Relaxed structures: P-3m1 TiSe2(0001) on I-42m Ag2ZnSnS4(110)

13 cells of TiSe2(0001) on 3 of Ag2ZnSnS4(110), with [2-750] along [001]; the film is strained by +4.4% and −5.0% in the plane and +0.9% along its normal. The learned potential PET-MAD placed the film on the substrate, for up to three pairs of terminations. DFT then relaxed up to 6 Å on each side of the interface, with the rest of the substrate held and the rest of the film rigid, and the same atoms of each slab alone.

The interface (36 Ag, 72 S, 52 Se, 18 Sn, 26 Ti and 18 Zn atoms), relaxed in r2SCAN+rVV10:
222
Lattice="-10.2614 6.5093 0 -1.0629 -13.0185 0 0 0 48" pbc="T T F"
S -3.169 -7.412 6.644
S -6.235 -0.902 6.644
S -9.301 5.607 6.644
Ag -8.213 -7.285 7.503
Ag -1.017 -7.285 7.503
Ag -4.084 -0.776 7.503
S -1.19 -10.62 8.494
S -4.257 -4.11 8.494
S -7.323 2.399 8.494
Sn -11.202 -6.532 8.634
Sn -4.007 -6.532 8.634
Sn -7.073 -0.023 8.634
S -6.284 -7.493 8.825
S -9.35 -0.983 8.825
S -2.155 -0.983 8.825
Zn -9.543 -3.219 9.263
Zn -2.348 -3.219 9.263
Zn -5.414 3.29 9.263
Ag -2.4 -9.751 10.522
Ag -5.467 -3.241 10.522
Ag -8.533 3.268 10.522
S -4.935 -10.538 10.713
S -3.01 -7.283 10.75
Ag -7.796 -6.585 10.691
Ag -0.6 -6.585 10.691
S -8.001 -4.029 10.713
S -0.806 -4.029 10.713
S -6.076 -0.774 10.75
Ag -3.667 -0.076 10.691
S -9.142 5.736 10.75
S -1.238 -10.683 12.64
S -6.317 -7.346 12.64
Zn -4.129 -6.509 12.64
S -4.304 -4.174 12.64
Sn -9.26 -3.255 12.64
Sn -2.064 -3.255 12.64
S -9.383 -0.837 12.64
S -2.188 -0.837 12.64
Zn -7.195 0 12.64
Zn 0 0 12.64
S -7.37 2.336 12.64
Sn -5.131 3.255 12.64
S -2.948 -7.258 14.519
S -6.014 -0.749 14.519
S -9.08 5.76 14.519
Ag -2.596 -9.764 14.567
Ag -7.727 -6.509 14.567
Ag -0.531 -6.509 14.567
S -8.079 -4.004 14.616
S -0.883 -4.004 14.616
Ag -5.662 -3.255 14.567
Ag -3.598 0 14.567
S -3.95 2.505 14.616
Ag -8.728 3.255 14.567
S -1.186 -10.601 16.494
S -6.369 -7.428 16.494
Sn -4.129 -6.509 16.494
S -4.252 -4.092 16.494
Zn -9.26 -3.255 16.494
Zn -2.064 -3.255 16.494
S -9.435 -0.919 16.494
S -2.239 -0.919 16.494
Sn -7.195 0 16.494
Sn 0 0 16.494
S -7.318 2.418 16.494
Zn -5.131 3.255 16.494
Ag -2.596 -9.764 18.422
Ag -7.727 -6.509 18.422
Ag -0.531 -6.509 18.422
S -8.079 -4.004 18.373
S -0.883 -4.004 18.373
Ag -5.662 -3.255 18.422
Ag -3.598 0 18.422
S -3.95 2.505 18.373
Ag -8.728 3.255 18.422
S -2.948 -7.258 18.47
S -6.014 -0.749 18.47
S -9.08 5.76 18.47
S -1.238 -10.683 20.349
S -6.317 -7.346 20.349
Zn -4.129 -6.509 20.349
S -4.304 -4.174 20.349
Sn -9.26 -3.255 20.349
Sn -2.064 -3.255 20.349
S -9.383 -0.837 20.349
S -2.188 -0.837 20.349
Zn -7.195 0 20.349
Zn 0 0 20.349
S -7.37 2.336 20.349
Sn -5.131 3.255 20.349
S -2.948 -7.258 22.227
S -6.014 -0.749 22.227
S -9.08 5.76 22.227
Ag -2.596 -9.764 22.276
Ag -7.727 -6.509 22.276
Ag -0.531 -6.509 22.276
S -8.079 -4.004 22.324
S -0.883 -4.004 22.324
Ag -5.662 -3.255 22.276
Ag -3.598 0 22.276
S -3.95 2.505 22.324
Ag -8.728 3.255 22.276
S -1.186 -10.601 24.203
S -6.369 -7.428 24.203
Sn -4.129 -6.509 24.203
S -4.252 -4.092 24.203
Zn -9.26 -3.255 24.203
Zn -2.064 -3.255 24.203
S -9.435 -0.919 24.203
S -2.239 -0.919 24.203
Sn -7.195 0 24.203
Sn 0 0 24.203
S -7.318 2.418 24.203
Zn -5.131 3.255 24.203
S -0.851 -4.178 25.907
S -3.943 2.328 25.942
S -8.055 -4.127 25.956
S -10.064 -7.266 26.147
S -2.848 -7.315 26.115
Ag -2.641 -9.856 26.177
Ag -5.665 -3.277 26.195
S -6.032 -0.743 26.214
Ag -8.757 3.213 26.165
Ag -3.4 -0.176 26.437
Ag -7.429 -6.612 26.509
Ag -10.494 -0.149 26.47
Zn -4.381 -6.584 27.622
Zn -0.296 -0.008 27.626
Zn -7.589 0.048 27.71
Sn -9.173 -3.543 28.034
Sn -1.881 -3.528 28.004
Sn -5.048 2.896 28.03
S -1.292 -10.784 28.129
S -4.251 -4.327 28.055
S -7.458 2.302 28.146
S -6.156 -7.713 28.438
S -2.099 -1.135 28.401
S -9.344 -1.157 28.507
S -8.182 -5.157 29.443
S -0.73 -4.802 29.572
S -4.26 1.349 29.597
Ag -5.943 -4.347 29.827
Ag -2.961 -11.207 29.906
Ag -8.903 2.937 30.124
Se -8.806 4.609 32.232
Se -1.905 -12.368 32.264
Se -4.161 -9.864 32.322
Se -0.777 -8.886 32.308
Se -6.461 -7.372 32.276
Se -3.056 -6.386 32.304
Se -5.344 -3.873 32.331
Se -1.956 -2.911 32.29
Se -7.643 -1.396 32.315
Se -4.236 -0.387 32.314
Se -6.519 2.114 32.285
Se -8.751 -4.855 32.375
Se -9.913 1.078 32.382
Ti -6.129 -9.399 33.799
Ti -8.374 -6.869 33.818
Ti -10.684 -4.404 33.844
Ti -0.486 -1.438 33.765
Ti -6.154 0.078 33.833
Ti -2.773 1.115 33.847
Ti -2.693 -8.408 33.854
Ti -4.97 -5.936 33.85
Ti -1.582 -4.913 33.86
Ti -7.293 -3.407 33.864
Ti -3.843 -2.379 33.852
Ti -9.561 -0.923 33.885
Ti -8.426 2.576 33.855
Se -10.36 -6.444 35.306
Se -2.394 -0.889 35.336
Se -4.702 1.625 35.339
Se -10.379 3.129 35.34
Se -6.987 4.125 35.338
Se -2.357 -10.418 35.376
Se -4.653 -7.918 35.355
Se -1.25 -6.907 35.387
Se -6.926 -5.418 35.361
Se -3.539 -4.401 35.361
Se -9.225 -2.901 35.399
Se -5.803 -1.898 35.374
Se -8.08 0.602 35.378
Se -4.328 -9.919 38.397
Se -0.926 -8.918 38.397
Se -6.614 -7.415 38.397
Se -3.212 -6.414 38.397
Se -8.901 -4.912 38.397
Se -5.498 -3.91 38.397
Se -2.095 -2.909 38.397
Se -7.784 -1.407 38.397
Se -4.382 -0.406 38.397
Se -0.979 0.596 38.397
Se -10.071 1.097 38.397
Se -6.668 2.098 38.397
Se -8.954 4.602 38.397
Ti -6.271 -9.428 39.921
Ti -2.869 -8.427 39.921
Ti -8.558 -6.924 39.921
Ti -5.155 -5.923 39.921
Ti -1.752 -4.922 39.921
Ti -10.844 -4.421 39.921
Ti -7.441 -3.419 39.921
Ti -4.039 -2.418 39.921
Ti -0.636 -1.417 39.921
Ti -9.728 -0.916 39.921
Ti -6.325 0.085 39.921
Ti -2.922 1.087 39.921
Ti -8.611 2.589 39.921
Se -2.511 -10.435 41.445
Se -4.797 -7.931 41.445
Se -1.395 -6.93 41.445
Se -10.486 -6.429 41.445
Se -7.083 -5.428 41.445
Se -3.681 -4.426 41.445
Se -9.37 -2.924 41.445
Se -5.967 -1.923 41.445
Se -2.564 -0.922 41.445
Se -8.253 0.581 41.445
Se -4.851 1.582 41.445
Se -10.54 3.084 41.445
Se -7.137 4.086 41.445

The strained slab of P-3m1 TiSe2(0001) alone (52 Se and 26 Ti atoms), relaxed in r2SCAN+rVV10:
78
Lattice="-10.2614 6.5093 0 -1.0629 -13.0185 0 0 0 22.4" pbc="T T F"
Se -1.861 -12.389 6.573
Se -4.147 -9.886 6.573
Se -0.744 -8.884 6.573
Se -6.433 -7.382 6.573
Se -3.031 -6.38 6.573
Se -8.719 -4.878 6.573
Se -5.317 -3.877 6.573
Se -1.914 -2.876 6.572
Se -7.603 -1.373 6.573
Se -4.201 -0.372 6.572
Se -9.889 1.13 6.573
Se -6.487 2.132 6.573
Se -8.773 4.636 6.573
Ti -6.081 -9.4 8.102
Ti -2.678 -8.396 8.101
Ti -8.367 -6.896 8.102
Ti -4.965 -5.895 8.104
Ti -1.56 -4.892 8.104
Ti -10.655 -4.393 8.103
Ti -7.252 -3.391 8.102
Ti -3.848 -2.391 8.101
Ti -0.445 -1.388 8.104
Ti -9.536 -0.887 8.103
Ti -6.133 0.112 8.103
Ti -2.731 1.115 8.104
Ti -8.419 2.617 8.102
Se -2.322 -10.4 9.626
Se -4.608 -7.897 9.626
Se -1.206 -6.895 9.626
Se -10.297 -6.395 9.626
Se -6.896 -5.393 9.626
Se -3.492 -4.391 9.626
Se -9.181 -2.889 9.626
Se -5.779 -1.888 9.626
Se -2.376 -0.887 9.626
Se -8.065 0.616 9.626
Se -4.663 1.617 9.626
Se -10.351 3.119 9.626
Se -6.949 4.12 9.626
Se -1.997 -12.415 12.678
Se -4.284 -9.912 12.678
Se -0.881 -8.91 12.678
Se -6.57 -7.408 12.678
Se -3.167 -6.407 12.678
Se -8.856 -4.904 12.678
Se -5.453 -3.903 12.678
Se -2.051 -2.902 12.678
Se -7.74 -1.399 12.678
Se -4.337 -0.398 12.678
Se -10.026 1.104 12.678
Se -6.623 2.106 12.678
Se -8.909 4.609 12.678
Ti -6.227 -9.42 14.201
Ti -2.824 -8.419 14.201
Ti -8.513 -6.917 14.201
Ti -5.11 -5.915 14.201
Ti -1.708 -4.914 14.201
Ti -10.799 -4.413 14.201
Ti -7.396 -3.412 14.201
Ti -3.994 -2.41 14.201
Ti -0.591 -1.409 14.201
Ti -9.683 -0.908 14.201
Ti -6.28 0.093 14.201
Ti -2.877 1.095 14.201
Ti -8.566 2.597 14.201
Se -2.466 -10.427 15.725
Se -4.752 -7.924 15.725
Se -1.35 -6.922 15.725
Se -10.441 -6.422 15.725
Se -7.039 -5.42 15.725
Se -3.636 -4.419 15.725
Se -9.325 -2.917 15.725
Se -5.922 -1.915 15.725
Se -2.52 -0.914 15.725
Se -8.209 0.588 15.725
Se -4.806 1.59 15.725
Se -10.495 3.092 15.725
Se -7.092 4.093 15.725
